Relaxed structures: Fm-3m AgBr(100) on Pm-3m BaZrO3(100)

5 cells of AgBr(100) on 5 of BaZrO3(100), with [03-1] along [012]; the film is strained by +3.4% and +3.4% in the plane and −2.8% along its normal. The learned potential PET-MAD placed the film on the substrate, for up to three pairs of terminations. DFT then relaxed up to 6 Å on each side of the interface, with the rest of the substrate held and the rest of the film rigid, and the same atoms of each slab alone.

The interface (40 Ag, 25 Ba, 40 Br, 75 O and 25 Zr atoms), relaxed in r2SCAN+rVV10:
205
Lattice="4.1947 8.3894 0 -8.3894 4.1947 0 0 0 56" pbc="T T F"
Zr -2.099 2.093 7.281
O 0.002 2.095 7.253
O -6.289 4.192 7.254
O -2.094 4.192 7.254
Zr -6.294 6.288 7.281
O -4.192 6.289 7.253
Zr -2.099 6.288 7.281
O 0.002 6.289 7.253
Zr 2.096 6.288 7.281
O -6.289 8.387 7.254
O -2.094 8.387 7.254
O 2.101 8.387 7.254
O -4.192 10.484 7.253
Zr -2.099 10.483 7.281
O 0.002 10.484 7.253
Ba -4.197 4.192 9.188
Ba -0.002 4.192 9.188
Ba -4.197 8.387 9.188
Ba -0.002 8.387 9.188
Ba 4.193 8.387 9.188
O -2.095 2.096 9.263
O -6.29 6.29 9.263
O -2.095 6.29 9.263
O 2.1 6.291 9.263
O -2.095 10.485 9.263
Zr -2.1 2.096 11.383
O 0.001 2.095 11.374
O -6.289 4.194 11.375
O -2.094 4.194 11.375
Zr -6.294 6.291 11.383
O -4.193 6.289 11.374
Zr -2.1 6.291 11.383
O 0.001 6.289 11.374
Zr 2.095 6.291 11.383
O -6.289 8.388 11.375
O -2.094 8.388 11.375
O 2.1 8.388 11.375
O -4.193 10.484 11.374
Zr -2.1 10.486 11.383
O 0.001 10.484 11.374
Ba 0 0 13.458
O -2.097 2.097 13.458
Ba -4.195 4.195 13.458
Ba 0 4.195 13.458
O -6.292 6.292 13.458
O -2.097 6.292 13.458
O 2.097 6.292 13.458
Ba -4.195 8.389 13.458
Ba 0 8.389 13.458
O -2.097 10.487 13.458
O -4.195 2.097 15.556
Zr -2.097 2.097 15.556
O 0 2.097 15.556
O -6.292 4.195 15.556
O -2.097 4.195 15.556
O 2.097 4.195 15.556
Zr -6.292 6.292 15.556
O -4.195 6.292 15.556
Zr -2.097 6.292 15.556
O 0 6.292 15.556
Zr 2.097 6.292 15.556
O -2.097 8.389 15.556
O 2.097 8.389 15.556
O -4.195 10.487 15.556
Zr -2.097 10.487 15.556
Ba 0 0 17.653
O -2.097 2.097 17.653
Ba -4.195 4.195 17.653
Ba 0 4.195 17.653
O -6.292 6.292 17.653
O -2.097 6.292 17.653
O 2.097 6.292 17.653
Ba -4.195 8.389 17.653
Ba 0 8.389 17.653
O -2.097 10.487 17.653
O -4.195 2.097 19.75
Zr -2.097 2.097 19.75
O 0 2.097 19.75
O -6.292 4.195 19.75
O -2.097 4.195 19.75
O 2.097 4.195 19.75
Zr -6.292 6.292 19.75
O -4.195 6.292 19.75
Zr -2.097 6.292 19.75
O 0 6.292 19.75
Zr 2.097 6.292 19.75
O -2.097 8.389 19.75
O 2.097 8.389 19.75
O -4.195 10.487 19.75
Zr -2.097 10.487 19.75
Ba -4.191 4.201 21.829
Ba -0.001 4.202 21.82
O -2.135 6.269 21.815
O 2.144 6.295 21.814
Ba -4.196 8.389 21.824
Ba 0.005 8.379 21.823
Ba 4.189 8.382 21.826
O -2.095 2.118 21.855
O -6.29 6.263 21.869
O -2.097 10.528 21.867
O 0.005 6.276 23.793
Zr -2.092 6.286 23.948
O -6.264 8.388 23.932
O -2.115 8.392 23.89
O 2.109 8.404 23.885
O -4.196 2.108 23.987
Zr -2.1 2.095 23.97
O 0.002 2.096 23.996
O -2.107 4.181 23.97
Zr -6.304 6.297 23.993
O -4.197 6.256 23.991
Zr 2.1 6.294 23.952
O -4.185 10.507 23.989
Zr -2.088 10.478 23.986
O -6.294 4.193 24.083
Ba 0.007 4.316 25.915
O -1.929 6.309 25.945
Ba -4.169 8.343 25.921
Ba -0.015 8.298 25.911
Ba 4.144 8.329 25.935
Ba -4.186 4.252 25.976
O 1.959 6.391 25.951
O -2.098 2.044 26.058
O -6.234 6.395 26.07
O -2.112 10.367 26.076
Ag -2.117 1.947 28.231
Ag -6.317 6.791 28.276
Ag -2.35 10.162 28.281
Br -3.645 6.262 28.838
Br -5.129 9.563 28.95
Br -7.136 4.275 29.126
Br -0.34 3.647 29.16
Br 0.039 8.965 29.193
Ag 2.618 7.805 29.674
Ag -1.546 5.934 30.237
Ag -5.431 9.874 31.805
Ag -0.723 3.551 31.945
Br -3.561 3.976 31.894
Ag -6.469 4.256 31.859
Br -6.227 7.117 31.921
Ag -3.519 7.053 31.87
Br -2.623 9.718 31.877
Br -1.07 0.699 31.962
Br 0.252 6.49 31.97
Ag 0.263 9.556 31.951
Ag -0.982 0.513 34.686
Br -0.562 3.449 34.686
Ag -3.499 3.869 34.686
Br -6.435 4.288 34.686
Br 2.793 5.966 34.686
Ag -0.143 6.386 34.686
Br -3.079 6.805 34.686
Ag -6.016 7.224 34.686
Br 0.276 9.322 34.686
Ag -2.66 9.741 34.686
Br -0.982 0.513 37.475
Ag -0.562 3.449 37.475
Br -3.499 3.869 37.475
Ag -6.435 4.288 37.475
Ag 2.793 5.966 37.475
Br -0.143 6.386 37.475
Ag -3.079 6.805 37.475
Br -6.016 7.224 37.475
Ag 0.276 9.322 37.475
Br -2.66 9.741 37.475
Ag -0.982 0.513 40.265
Br -0.562 3.449 40.265
Ag -3.499 3.869 40.265
Br -6.435 4.288 40.265
Br 2.793 5.966 40.265
Ag -0.143 6.386 40.265
Br -3.079 6.805 40.265
Ag -6.016 7.224 40.265
Br 0.276 9.322 40.265
Ag -2.66 9.741 40.265
Br -0.982 0.513 43.055
Ag -0.562 3.449 43.055
Br -3.499 3.869 43.055
Ag -6.435 4.288 43.055
Ag 2.793 5.966 43.055
Br -0.143 6.386 43.055
Ag -3.079 6.805 43.055
Br -6.016 7.224 43.055
Ag 0.276 9.322 43.055
Br -2.66 9.741 43.055
Br -0.55 3.457 45.793
Br -6.422 4.296 45.793
Br 2.806 5.974 45.793
Br -3.066 6.813 45.793
Br 0.289 9.33 45.793
Ag -0.963 0.525 45.954
Ag -3.48 3.881 45.954
Ag -0.124 6.398 45.954
Ag -5.997 7.237 45.954
Ag -2.641 9.754 45.954
Ag -0.552 3.453 48.523
Ag -6.425 4.292 48.523
Ag 2.803 5.97 48.523
Ag -3.069 6.809 48.523
Ag 0.287 9.325 48.523
Br -0.975 0.517 48.753
Br -3.492 3.873 48.753
Br -0.136 6.39 48.753
Br -6.008 7.229 48.753
Br -2.653 9.746 48.753

The strained slab of Fm-3m AgBr(100) alone (40 Ag and 40 Br atoms), relaxed in r2SCAN+rVV10:
80
Lattice="4.1947 8.3894 0 -8.3894 4.1947 0 0 0 33.6" pbc="T T F"
Br -0.729 3.372 6.914
Br 3.139 6.295 6.879
Br -3.322 6.896 6.956
Br 0.418 9.63 6.963
Ag -0.768 0.658 7.128
Ag -3.488 4.143 7.146
Br -6.313 4.331 7.053
Ag -2.526 10.019 7.132
Ag 1.571 4.376 7.765
Ag -1.056 7.679 7.952
Ag -0.538 3.353 9.781
Ag -6.363 4.233 9.805
Ag 2.973 5.974 9.783
Ag -3.144 6.74 9.793
Ag 0.432 9.386 9.824
Br -3.394 3.865 9.94
Br 0.075 6.218 9.874
Br -5.967 7.119 9.909
Br 3.256 8.857 9.928
Br -2.584 9.663 9.935
Br -0.497 3.382 12.656
Ag -3.433 3.801 12.656
Br -6.37 4.221 12.656
Br 2.859 5.899 12.656
Ag -0.077 6.318 12.656
Br -3.014 6.738 12.656
Ag -5.95 7.157 12.656
Ag 3.278 8.835 12.656
Br 0.342 9.255 12.656
Ag -2.594 9.674 12.656
Ag -0.497 3.382 15.445
Br -3.433 3.801 15.445
Ag -6.37 4.221 15.445
Ag 2.859 5.899 15.445
Br -0.077 6.318 15.445
Ag -3.014 6.738 15.445
Br -5.95 7.157 15.445
Br 3.278 8.835 15.445
Ag 0.342 9.255 15.445
Br -2.594 9.674 15.445
Br -0.497 3.382 18.235
Ag -3.433 3.801 18.235
Br -6.37 4.221 18.235
Br 2.859 5.899 18.235
Ag -0.077 6.318 18.235
Br -3.014 6.738 18.235
Ag -5.95 7.157 18.235
Ag 3.278 8.835 18.235
Br 0.342 9.255 18.235
Ag -2.594 9.674 18.235
Ag -0.497 3.382 21.025
Br -3.433 3.801 21.025
Ag -6.37 4.221 21.025
Ag 2.859 5.899 21.025
Br -0.077 6.318 21.025
Ag -3.014 6.738 21.025
Br -5.95 7.157 21.025
Br 3.278 8.835 21.025
Ag 0.342 9.255 21.025
Br -2.594 9.674 21.025
Br -0.484 3.39 23.763
Br -6.357 4.229 23.763
Br 2.872 5.907 23.763
Br -3.001 6.746 23.763
Br 0.355 9.263 23.763
Ag -0.897 0.458 23.924
Ag -3.414 3.814 23.924
Ag -0.058 6.331 23.924
Ag -5.931 7.17 23.924
Ag -2.575 9.687 23.924
Ag -0.487 3.385 26.493
Ag -6.359 4.224 26.493
Ag 2.869 5.902 26.493
Ag -3.004 6.741 26.493
Ag 0.352 9.258 26.493
Br -3.426 3.806 26.723
Br -0.07 6.323 26.723
Br -5.943 7.162 26.723
Br 3.286 8.84 26.723
Br -2.587 9.679 26.723

The interface (40 Ag, 25 Ba, 40 Br, 75 O and 25 Zr atoms), relaxed in r2SCAN+rVV10:
205
Lattice="4.1947 8.3894 0 -8.3894 4.1947 0 0 0 56" pbc="T T F"
O -2.106 2.092 7.42
O -6.301 6.287 7.42
O -2.106 6.287 7.42
O 2.089 6.287 7.42
O -2.106 10.481 7.42
Ba -8.383 4.197 7.57
Ba -4.188 4.197 7.57
Ba 0.007 4.197 7.57
Ba -4.188 8.392 7.57
Ba 0.007 8.392 7.57
Zr -2.097 2.097 9.461
O -0.001 2.091 9.487
O -6.294 4.192 9.487
O -2.1 4.192 9.487
O 2.095 4.192 9.487
Zr -6.291 6.291 9.461
O -4.196 6.285 9.487
Zr -2.097 6.291 9.461
O -0.001 6.285 9.487
Zr 2.098 6.291 9.461
O -2.1 8.387 9.487
O 2.095 8.387 9.487
O -4.196 10.48 9.487
Zr -2.097 10.486 9.461
O -0.001 10.48 9.487
Ba 0 -0.001 11.634
O -2.098 2.096 11.612
Ba -4.195 4.194 11.634
Ba 0 4.194 11.634
O -6.293 6.29 11.612
O -2.098 6.29 11.612
O 2.097 6.29 11.612
Ba -4.194 8.389 11.634
Ba 0 8.389 11.634
O -2.098 10.485 11.612
O -4.195 2.097 13.701
Zr -2.097 2.097 13.701
O 0 2.097 13.701
O -6.292 4.195 13.701
O -2.097 4.195 13.701
O 2.097 4.195 13.701
Zr -6.292 6.292 13.701
O -4.195 6.292 13.701
Zr -2.097 6.292 13.701
O 0 6.292 13.701
Zr 2.097 6.292 13.701
O -2.097 8.389 13.701
O 2.097 8.389 13.701
O -4.195 10.487 13.701
Zr -2.097 10.487 13.701
Ba 0 0 15.799
O -2.097 2.097 15.799
Ba -4.195 4.195 15.799
Ba 0 4.195 15.799
O -6.292 6.292 15.799
O -2.097 6.292 15.799
O 2.097 6.292 15.799
Ba -4.195 8.389 15.799
Ba 0 8.389 15.799
O -2.097 10.487 15.799
O -4.195 2.097 17.896
Zr -2.097 2.097 17.896
O 0 2.097 17.896
O -6.292 4.195 17.896
O -2.097 4.195 17.896
O 2.097 4.195 17.896
Zr -6.292 6.292 17.896
O -4.195 6.292 17.896
Zr -2.097 6.292 17.896
O 0 6.292 17.896
Zr 2.097 6.292 17.896
O -2.097 8.389 17.896
O 2.097 8.389 17.896
O -4.195 10.487 17.896
Zr -2.097 10.487 17.896
Ba 0 0 19.993
O -2.097 2.097 19.993
Ba -4.195 4.195 19.993
Ba 0 4.195 19.993
O -6.292 6.292 19.993
O -2.097 6.292 19.993
O 2.097 6.292 19.993
Ba -4.195 8.389 19.993
Ba 0 8.389 19.993
O -2.097 10.487 19.993
O 2.094 4.194 22.04
O -4.193 6.289 22.04
O -2.095 8.392 22.042
O -4.196 10.49 22.042
O -4.207 2.107 22.074
Zr -2.098 2.098 22.056
O 0.012 2.088 22.079
O -6.292 4.195 22.132
O -2.088 4.208 22.076
Zr -6.284 6.303 22.08
Zr -2.108 6.301 22.08
O -0.001 6.294 22.132
Zr 2.106 6.285 22.08
O 2.088 8.378 22.077
Zr -2.105 10.478 22.08
O -2.104 2.102 24.1
Ba -4.203 4.222 24.216
Ba 0.024 4.206 24.213
O 2.207 6.181 24.22
O -6.177 6.406 24.221
O -2.211 6.403 24.222
Ba -0.028 8.385 24.214
O -2.205 10.377 24.222
Ba -4.187 12.56 24.211
Ba -4.195 8.393 24.323
O -4.18 2.095 25.97
O -0.016 2.101 25.956
O -2.1 4.181 25.968
O 2.101 8.406 25.958
Zr -2.098 2.099 26.062
O -6.294 4.198 26.076
O -0.001 6.296 26.076
Zr -2.076 6.23 26.228
Zr -6.359 6.273 26.224
Zr 2.072 6.36 26.224
Zr -2.035 10.514 26.227
O 2.025 4.213 26.408
O -4.212 6.228 26.416
O -2.033 8.376 26.414
O -4.181 10.559 26.407
Ag 1.313 4.365 28.673
Ag -4.363 5.558 28.686
Ag -1.355 8.244 28.684
Ag -4.047 11.277 28.671
Br 0.733 1.534 28.946
Br -4.977 2.705 28.949
Br -1.523 4.983 28.95
Br 1.501 7.657 28.945
Br -4.219 8.423 29.131
Ag -2.131 2.112 29.155
Br 1.18 4.594 31.632
Br -4.589 5.435 31.624
Br -1.228 8.059 31.627
Br -3.857 11.416 31.635
Ag -1.688 5.174 31.721
Ag -7.481 5.89 31.719
Ag 1.631 7.48 31.719
Ag -0.976 10.962 31.721
Br -2.123 2.144 31.807
Ag -4.228 8.426 31.784
Br 0.814 1.719 34.481
Ag -2.122 2.139 34.481
Br -5.058 2.558 34.481
Ag 1.234 4.655 34.481
Br -1.702 5.075 34.481
Ag -4.639 5.494 34.481
Br 1.653 7.592 34.481
Ag -1.283 8.011 34.481
Br -4.219 8.431 34.481
Ag -3.8 11.367 34.481
Ag 0.814 1.719 37.27
Br -2.122 2.139 37.27
Ag -5.058 2.558 37.27
Br 1.234 4.655 37.27
Ag -1.702 5.075 37.27
Br -4.639 5.494 37.27
Ag 1.653 7.592 37.27
Br -1.283 8.011 37.27
Ag -4.219 8.431 37.27
Br -3.8 11.367 37.27
Br 0.814 1.719 40.06
Ag -2.122 2.139 40.06
Br -5.058 2.558 40.06
Ag 1.234 4.655 40.06
Br -1.702 5.075 40.06
Ag -4.639 5.494 40.06
Br 1.653 7.592 40.06
Ag -1.283 8.011 40.06
Br -4.219 8.431 40.06
Ag -3.8 11.367 40.06
Ag 0.814 1.719 42.85
Br -2.122 2.139 42.85
Ag -5.058 2.558 42.85
Br 1.234 4.655 42.85
Ag -1.702 5.075 42.85
Br -4.639 5.494 42.85
Ag 1.653 7.592 42.85
Br -1.283 8.011 42.85
Ag -4.219 8.431 42.85
Br -3.8 11.367 42.85
Br 0.827 1.727 45.588
Br -5.045 2.566 45.588
Br -1.689 5.083 45.588
Br 1.666 7.6 45.588
Br -4.206 8.439 45.588
Ag -2.103 2.151 45.749
Ag 1.253 4.668 45.749
Ag -4.62 5.507 45.749
Ag -1.264 8.024 45.749
Ag -3.781 11.38 45.749
Ag 0.825 1.723 48.318
Ag -5.048 2.562 48.318
Ag -1.692 5.078 48.318
Ag 1.663 7.595 48.318
Ag -4.209 8.434 48.318
Br -2.115 2.143 48.548
Br 1.241 4.66 48.548
Br -4.631 5.499 48.548
Br -1.276 8.016 48.548
Br -3.792 11.371 48.548
